Relaxed structures from a DFT study of Cu(dmap)2 adsorbed on Al-terminated θ-CuAl2(001) precovered with 1.6 dmap per nm²

They can include metastable forms and reference structures, such as a clean host or a free molecule. Learned potentials proposed many of the starting structures, and made any amorphous part.

A slab (Al80C25Cu31H60N5O5, net moment 0.8 μB), relaxed in rev-vdW-DF2 with the first 60 atoms held:
206
Lattice="13.5152 0 0 0 13.5152 0 0 0 35" pbc="T T F"
Al 2.275 0.068 6
Al 5.474 0.428 6
Al 13.447 2.275 6
Al 3.131 2.635 6
Al 7.681 2.771 6
Al 10.88 3.131 6
Al 5.338 4.978 6
Al 8.537 5.338 6
Al 13.087 5.474 6
Al 2.771 5.834 6
Al 10.744 7.681 6
Al 0.428 8.041 6
Al 4.978 8.177 6
Al 8.177 8.537 6
Al 2.635 10.384 6
Al 5.834 10.744 6
Al 10.384 10.88 6
Al 0.068 11.24 6
Al 8.041 13.087 6
Al 11.24 13.447 6
Cu 0 0 7.218
Cu 9.461 1.352 7.218
Cu 5.406 2.703 7.218
Cu 1.352 4.055 7.218
Cu 10.812 5.406 7.218
Cu 6.758 6.758 7.218
Cu 2.703 8.109 7.218
Cu 12.164 9.461 7.218
Cu 8.109 10.812 7.218
Cu 4.055 12.164 7.218
Al 3.987 0.924 8.435
Al 7.186 1.284 8.435
Al 11.736 1.419 8.435
Al 1.419 1.779 8.435
Al 9.393 3.627 8.435
Al 12.591 3.987 8.435
Al 3.627 4.122 8.435
Al 6.826 4.482 8.435
Al 1.284 6.33 8.435
Al 4.482 6.69 8.435
Al 9.033 6.826 8.435
Al 12.232 7.186 8.435
Al 6.69 9.033 8.435
Al 9.889 9.393 8.435
Al 0.924 9.529 8.435
Al 4.122 9.889 8.435
Al 12.096 11.736 8.435
Al 1.779 12.096 8.435
Al 6.33 12.232 8.435
Al 9.529 12.591 8.435
Cu 0 0 9.653
Cu 9.461 1.352 9.653
Cu 5.406 2.703 9.653
Cu 1.352 4.055 9.653
Cu 10.812 5.406 9.653
Cu 6.758 6.758 9.653
Cu 2.703 8.109 9.653
Cu 12.164 9.461 9.653
Cu 8.109 10.812 9.653
Cu 4.055 12.164 9.653
Al 2.294 0.138 10.736
Al 5.471 0.404 10.794
Al 13.393 2.286 10.76
Al 3.133 2.648 10.807
Al 7.713 2.807 10.762
Al 10.822 3.137 10.831
Al 5.278 4.992 10.762
Al 8.551 5.317 10.804
Al 13.1 5.528 10.769
Al 2.776 5.848 10.815
Al 10.735 7.7 10.782
Al 0.447 8.089 10.829
Al 4.995 8.201 10.781
Al 8.213 8.536 10.768
Al 2.622 10.376 10.801
Al 5.848 10.779 10.825
Al 10.388 10.882 10.802
Al 0.096 11.204 10.797
Al 8.005 13.086 10.78
Al 11.218 13.421 10.781
Cu 5.403 2.673 12.128
Cu 1.371 4.049 12.091
Cu 6.786 6.691 12.109
Cu 8.075 10.841 12.138
Cu 0.021 13.481 12.093
Cu 9.422 1.389 12.193
Cu 10.759 5.347 12.173
Cu 2.654 8.125 12.17
Cu 12.229 9.466 12.161
Cu 4.117 12.142 12.178
Al 7.096 1.074 12.863
Al 6.949 4.391 12.875
Al 1.785 11.993 12.854
Al 3.801 0.95 13
Al 11.789 1.398 13.017
Al 12.623 3.895 12.965
Al 1.221 6.282 13.047
Al 9.104 7.016 12.988
Al 12.246 7.123 12.974
Al 6.732 8.926 13.037
Al 4.236 9.778 12.982
Al 12.019 11.758 13.03
Al 9.581 12.577 13.034
Al 1.351 1.801 13.109
Al 3.649 4.155 13.105
Al 4.482 6.643 13.061
Al 9.929 9.482 13.122
Al 9.839 3.444 13.538
Al 0.775 9.097 13.524
Al 6.219 11.659 13.563
O 1.355 10.82 14.239
O 8.134 4.047 14.282
O 6.61 13.425 14.262
H 8.857 5.685 15.335
H 6.395 5.874 15.397
H 6.453 2.327 15.466
C 8.251 4.772 15.528
H 1.823 13.209 15.537
H 12.274 4.174 15.632
C 6.656 0.184 15.674
H 11.024 5.438 15.744
N 0.604 8.749 15.724
H 8.062 9.978 15.693
C 1.423 11.073 15.653
H 8.463 11.704 15.672
H 0.095 12.79 15.664
H 4.919 1.485 15.752
N 10.296 3.444 15.788
H 13.108 6.901 15.79
H 1.922 7.101 15.819
H 12.043 8.335 15.805
H 2.734 8.674 15.78
N 6.378 11.25 15.771
H 11.72 1.886 15.856
H 5.829 9.212 15.88
H 7.721 0.218 15.978
H 10.025 1.35 15.974
C 5.987 1.502 16.022
H 12.928 10.444 16.04
H 2.453 10.841 15.989
C 1.105 12.516 16.007
C 11.327 4.452 16.12
C 6.911 5.198 16.097
H 4.485 10.362 16.052
C 7.789 10.956 16.114
C 12.987 7.917 16.186
C 1.87 8.134 16.191
H 4.864 12.635 16.179
C 10.738 2.125 16.29
H 6.255 4.338 16.295
C 0.437 10.11 16.286
C 5.533 10.174 16.321
C 9.014 3.824 16.434
C 5.95 12.539 16.356
H 8.412 2.912 16.567
H 7.07 5.741 17.041
H 6.08 1.699 17.103
H 1.163 12.653 17.099
H 11.479 4.494 17.216
H 7.92 10.94 17.213
H 12.964 7.891 17.292
H 1.913 8.135 17.297
H 10.817 2.137 17.394
H 9.199 4.266 17.43
H 0.55 10.091 17.387
H 5.635 10.134 17.422
H 6.133 12.555 17.448
H 1.045 1.213 19.165
H 1.449 12.278 19.389
H 3.253 0.694 20.19
H 13.109 1.01 20.219
C 0.675 1.204 20.211
H 13.493 12.187 20.442
C 1.063 12.354 20.427
H 0.865 2.187 20.66
N 1.344 0.159 20.997
H 1.543 11.581 21.041
C 2.79 0.417 21.162
H 3.249 12.994 21.515
H 5.101 1.86 21.708
H 2.7 2.474 21.824
C 3.01 1.484 22.248
H 10.009 12.026 22.482
O 12.468 13.054 22.538
C 4.497 1.584 22.589
Cu 0.616 0.322 22.985
H 4.855 0.619 22.982
O 2.262 1.163 23.378
H 4.648 2.345 23.366
C 10.528 11.957 23.448
H 10.953 0.542 23.549
H 11.055 10.991 23.485
C 11.534 13.101 23.573
H 9.773 11.985 24.251
H 12.22 2.119 24.38
N 13.393 0.455 24.948
C 12.258 13.021 24.926
H 12.681 12.008 25.025
C 12.956 1.844 25.146
H 0.313 2.504 25.056
H 1.76 0.763 25.815
H 1.221 12.581 25.779
H 11.577 13.204 25.784
C 0.895 0.1 25.943
H 12.496 1.973 26.146
H 0.495 0.192 26.973

A slab (Al80C25Cu31H60N5O5), relaxed in rev-vdW-DF2 with the first 60 atoms held:
206
Lattice="13.5152 0 0 0 13.5152 0 0 0 35" pbc="T T F"
Al 2.275 0.068 6
Al 5.474 0.428 6
Al 13.447 2.275 6
Al 3.131 2.635 6
Al 7.681 2.771 6
Al 10.88 3.131 6
Al 5.338 4.978 6
Al 8.537 5.338 6
Al 13.087 5.474 6
Al 2.771 5.834 6
Al 10.744 7.681 6
Al 0.428 8.041 6
Al 4.978 8.177 6
Al 8.177 8.537 6
Al 2.635 10.384 6
Al 5.834 10.744 6
Al 10.384 10.88 6
Al 0.068 11.24 6
Al 8.041 13.087 6
Al 11.24 13.447 6
Cu 0 0 7.218
Cu 9.461 1.352 7.218
Cu 5.406 2.703 7.218
Cu 1.352 4.055 7.218
Cu 10.812 5.406 7.218
Cu 6.758 6.758 7.218
Cu 2.703 8.109 7.218
Cu 12.164 9.461 7.218
Cu 8.109 10.812 7.218
Cu 4.055 12.164 7.218
Al 3.987 0.924 8.435
Al 7.186 1.284 8.435
Al 11.736 1.419 8.435
Al 1.419 1.779 8.435
Al 9.393 3.627 8.435
Al 12.591 3.987 8.435
Al 3.627 4.122 8.435
Al 6.826 4.482 8.435
Al 1.284 6.33 8.435
Al 4.482 6.69 8.435
Al 9.033 6.826 8.435
Al 12.232 7.186 8.435
Al 6.69 9.033 8.435
Al 9.889 9.393 8.435
Al 0.924 9.529 8.435
Al 4.122 9.889 8.435
Al 12.096 11.736 8.435
Al 1.779 12.096 8.435
Al 6.33 12.232 8.435
Al 9.529 12.591 8.435
Cu 0 0 9.653
Cu 9.461 1.352 9.653
Cu 5.406 2.703 9.653
Cu 1.352 4.055 9.653
Cu 10.812 5.406 9.653
Cu 6.758 6.758 9.653
Cu 2.703 8.109 9.653
Cu 12.164 9.461 9.653
Cu 8.109 10.812 9.653
Cu 4.055 12.164 9.653
Al 2.295 0.127 10.75
Al 5.471 0.405 10.799
Al 13.385 2.285 10.754
Al 3.135 2.643 10.808
Al 7.712 2.813 10.764
Al 10.809 3.141 10.845
Al 5.287 4.99 10.766
Al 8.552 5.324 10.811
Al 13.099 5.537 10.759
Al 2.782 5.846 10.811
Al 10.73 7.704 10.774
Al 0.447 8.099 10.836
Al 4.999 8.205 10.769
Al 8.214 8.54 10.768
Al 2.616 10.378 10.794
Al 5.851 10.787 10.832
Al 10.383 10.876 10.803
Al 0.092 11.206 10.795
Al 8.008 13.087 10.782
Al 11.216 13.419 10.777
Cu 5.409 2.676 12.13
Cu 1.376 4.045 12.091
Cu 6.794 6.696 12.108
Cu 8.075 10.842 12.148
Cu 0.025 13.477 12.095
Cu 9.425 1.404 12.199
Cu 10.76 5.35 12.169
Cu 2.646 8.118 12.167
Cu 12.223 9.466 12.16
Cu 4.105 12.139 12.18
Al 7.104 1.08 12.866
Al 12.622 3.888 12.944
Al 6.95 4.399 12.897
Al 1.771 11.969 12.874
Al 3.813 0.949 13.014
Al 11.788 1.391 13.02
Al 1.202 6.28 13.024
Al 9.117 7.041 12.99
Al 12.227 7.13 12.975
Al 6.73 8.93 13.035
Al 4.232 9.766 12.958
Al 12.014 11.761 13.02
Al 9.584 12.584 13.03
Al 1.358 1.794 13.101
Al 3.655 4.162 13.102
Al 4.489 6.647 13.054
Al 9.946 9.508 13.171
Al 9.851 3.463 13.588
Al 0.748 9.056 13.562
Al 6.193 11.662 13.576
O 1.336 10.785 14.243
O 6.63 13.423 14.247
O 8.145 4.073 14.279
H 8.876 5.757 15.284
H 6.408 5.914 15.417
H 6.689 2.315 15.496
H 12.323 4.26 15.51
C 8.286 4.843 15.514
H 0.078 12.771 15.63
H 1.82 13.146 15.612
C 6.709 0.158 15.666
N 10.345 3.532 15.739
H 11.067 5.532 15.685
N 0.599 8.687 15.691
H 7.838 9.834 15.715
C 1.366 11.023 15.669
N 6.253 11.251 15.719
H 8.38 11.516 15.651
H 5.085 1.595 15.761
H 11.761 1.962 15.847
H 13.155 6.806 15.752
H 1.957 7.072 15.812
H 12.044 8.223 15.781
H 2.735 8.663 15.765
H 5.569 9.254 15.831
H 7.776 0.101 15.962
H 10.059 1.447 16.006
C 6.151 1.52 16.031
C 11.393 4.542 16.03
H 12.857 10.331 16.021
H 4.298 10.497 15.974
H 2.387 10.785 16.022
C 1.058 12.465 16.026
C 6.965 5.27 16.116
C 12.999 7.818 16.148
C 7.635 10.844 16.093
C 1.878 8.108 16.171
H 11.553 12.131 16.244
H 4.841 12.74 16.155
C 10.785 2.226 16.279
C 0.378 10.04 16.267
C 5.326 10.236 16.258
C 5.917 12.559 16.327
C 9.086 3.948 16.431
H 6.333 4.408 16.378
H 8.501 3.041 16.648
H 9.958 12.64 16.81
H 7.186 5.853 17.025
O 10.326 9.968 16.954
H 6.258 1.693 17.114
H 11.573 4.596 17.116
C 10.939 12.264 17.146
H 1.048 12.584 17.121
H 7.745 10.838 17.189
H 12.95 7.781 17.251
H 1.909 8.117 17.275
H 10.874 2.278 17.38
H 9.32 4.493 17.36
H 0.469 10.003 17.369
H 5.411 10.195 17.36
H 6.105 12.538 17.417
Cu 9.967 8.274 17.555
H 11.397 13.036 17.786
C 10.759 10.93 17.88
O 9.607 6.566 18.075
H 11.743 10.641 18.327
H 0.069 5.297 18.731
H 9.164 12.028 18.946
H 9.088 10.243 19.051
C 9.78 11.1 19.082
H 11.456 4.927 19.239
H 0.87 6.819 19.208
C 9.765 6.223 19.421
C 0.067 6.112 19.472
N 12.298 6.796 19.466
H 9.233 5.251 19.592
C 11.229 5.853 19.791
H 12.131 12.186 19.85
H 13.214 8.578 20.084
H 8.018 7.256 20.155
H 11.452 8.584 20.234
C 12.343 7.956 20.346
H 9.499 8.228 20.25
C 9.094 7.215 20.381
N 10.411 11.101 20.4
H 0.32 5.673 20.466
H 10.799 13.208 20.483
C 11.316 12.223 20.586
H 11.26 5.584 20.878
H 8.748 10.213 21.326
H 9.22 6.916 21.436
H 12.442 7.665 21.419
C 9.402 11.087 21.448
H 8.765 12.003 21.435
H 11.761 12.173 21.59
H 9.887 11.024 22.433

A slab (Al80C15Cu30H36N3O3), relaxed in rev-vdW-DF2 with the first 60 atoms held:
167
Lattice="13.5152 0 0 0 13.5152 0 0 0 27.5" pbc="T T F"
Al 2.275 0.068 6
Al 5.474 0.428 6
Al 13.447 2.275 6
Al 3.131 2.635 6
Al 7.681 2.771 6
Al 10.88 3.131 6
Al 5.338 4.978 6
Al 8.537 5.338 6
Al 13.087 5.474 6
Al 2.771 5.834 6
Al 10.744 7.681 6
Al 0.428 8.041 6
Al 4.978 8.177 6
Al 8.177 8.537 6
Al 2.635 10.384 6
Al 5.834 10.744 6
Al 10.384 10.88 6
Al 0.068 11.24 6
Al 8.041 13.087 6
Al 11.24 13.447 6
Cu 0 0 7.218
Cu 9.461 1.352 7.218
Cu 5.406 2.703 7.218
Cu 1.352 4.055 7.218
Cu 10.812 5.406 7.218
Cu 6.758 6.758 7.218
Cu 2.703 8.109 7.218
Cu 12.164 9.461 7.218
Cu 8.109 10.812 7.218
Cu 4.055 12.164 7.218
Al 3.987 0.924 8.435
Al 7.186 1.284 8.435
Al 11.736 1.419 8.435
Al 1.419 1.779 8.435
Al 9.393 3.627 8.435
Al 12.591 3.987 8.435
Al 3.627 4.122 8.435
Al 6.826 4.482 8.435
Al 1.284 6.33 8.435
Al 4.482 6.69 8.435
Al 9.033 6.826 8.435
Al 12.232 7.186 8.435
Al 6.69 9.033 8.435
Al 9.889 9.393 8.435
Al 0.924 9.529 8.435
Al 4.122 9.889 8.435
Al 12.096 11.736 8.435
Al 1.779 12.096 8.435
Al 6.33 12.232 8.435
Al 9.529 12.591 8.435
Cu 0 0 9.653
Cu 9.461 1.352 9.653
Cu 5.406 2.703 9.653
Cu 1.352 4.055 9.653
Cu 10.812 5.406 9.653
Cu 6.758 6.758 9.653
Cu 2.703 8.109 9.653
Cu 12.164 9.461 9.653
Cu 8.109 10.812 9.653
Cu 4.055 12.164 9.653
Al 5.016 8.279 10.711
Al 7.995 13.094 10.736
Al 2.303 0.11 10.781
Al 5.488 0.417 10.804
Al 13.428 2.299 10.796
Al 3.157 2.683 10.841
Al 7.673 2.736 10.85
Al 10.895 3.12 10.792
Al 5.31 4.958 10.81
Al 8.529 5.28 10.774
Al 13.098 5.489 10.8
Al 2.783 5.81 10.81
Al 10.714 7.681 10.783
Al 0.406 8.038 10.812
Al 8.178 8.522 10.795
Al 2.631 10.382 10.814
Al 10.36 10.896 10.848
Al 0.115 11.219 10.753
Al 11.209 13.422 10.839
Al 5.859 10.799 10.895
Cu 13.487 0.002 12.117
Cu 9.465 1.336 12.126
Cu 10.819 5.394 12.088
Cu 6.764 6.707 12.085
Cu 2.666 8.089 12.121
Cu 12.122 9.476 12.128
Cu 4.08 12.129 12.133
Cu 5.388 2.723 12.186
Cu 1.414 4.067 12.181
Cu 8.082 10.788 12.166
Al 4.476 6.639 12.841
Al 7.124 1.061 13.026
Al 11.766 1.554 13.049
Al 1.481 1.716 12.979
Al 6.988 4.418 13.027
Al 1.107 6.382 13.026
Al 9.803 9.183 13.006
Al 12.072 11.748 12.978
Al 3.972 0.864 13.06
Al 9.464 3.603 13.132
Al 12.609 4.022 13.11
Al 9.002 6.707 13.128
Al 12.15 7.208 13.124
Al 6.634 8.955 13.071
Al 0.902 9.579 13.095
Al 4.164 9.801 13.062
Al 1.765 12.054 13.055
Al 9.326 12.637 13.112
Al 3.51 3.724 13.537
Al 6.281 12.039 13.468
O 4.133 5.438 14.209
O 10.754 12.177 14.266
O 6.021 11.733 15.198
H 10.632 10.397 15.346
H 4.911 13.463 15.411
H 0.106 0.122 15.514
H 3.227 6.803 15.481
H 3.417 11.504 15.533
C 3.861 5.896 15.554
C 10.653 11.488 15.556
H 8.483 11.632 15.633
N 3.352 3.45 15.699
H 5.483 3.562 15.726
H 5.629 7.123 15.743
H 12.793 11.518 15.724
H 2.534 1.504 15.829
H 1.333 2.826 15.808
H 4.807 1.937 15.908
H 1.955 4.975 15.946
C 5.235 12.573 16.015
C 2.316 2.517 16.193
C 4.675 2.988 16.192
C 3.012 4.805 16.207
H 4.111 9.206 16.236
C 9.365 11.902 16.236
H 5.876 5.459 16.312
C 5.151 6.281 16.267
C 11.924 11.77 16.361
C 3.911 11.923 16.447
H 9.359 12.989 16.408
C 13.352 0.214 16.578
H 5.675 9.94 16.678
H 6.903 0.165 16.834
H 13.324 1.285 16.832
H 3.253 12.73 16.819
N 12.04 13.153 16.816
C 4.673 9.71 17.061
H 2.008 10.177 17.249
H 11.956 11.055 17.212
H 9.261 11.387 17.204
C 6.052 13.084 17.198
H 0.64 13.249 17.188
H 2.297 2.521 17.298
H 4.729 3.082 17.291
H 3.107 4.832 17.309
H 4.924 6.608 17.293
N 4.003 10.923 17.503
H 6.436 12.238 17.786
H 5.437 0.193 17.866
H 4.751 9.009 17.907
C 2.682 10.61 18.026
C 11.643 13.332 18.204
H 11.634 0.89 18.449
H 2.206 11.521 18.42
H 10.635 12.937 18.376
H 2.771 9.882 18.846
H 12.34 12.822 18.91
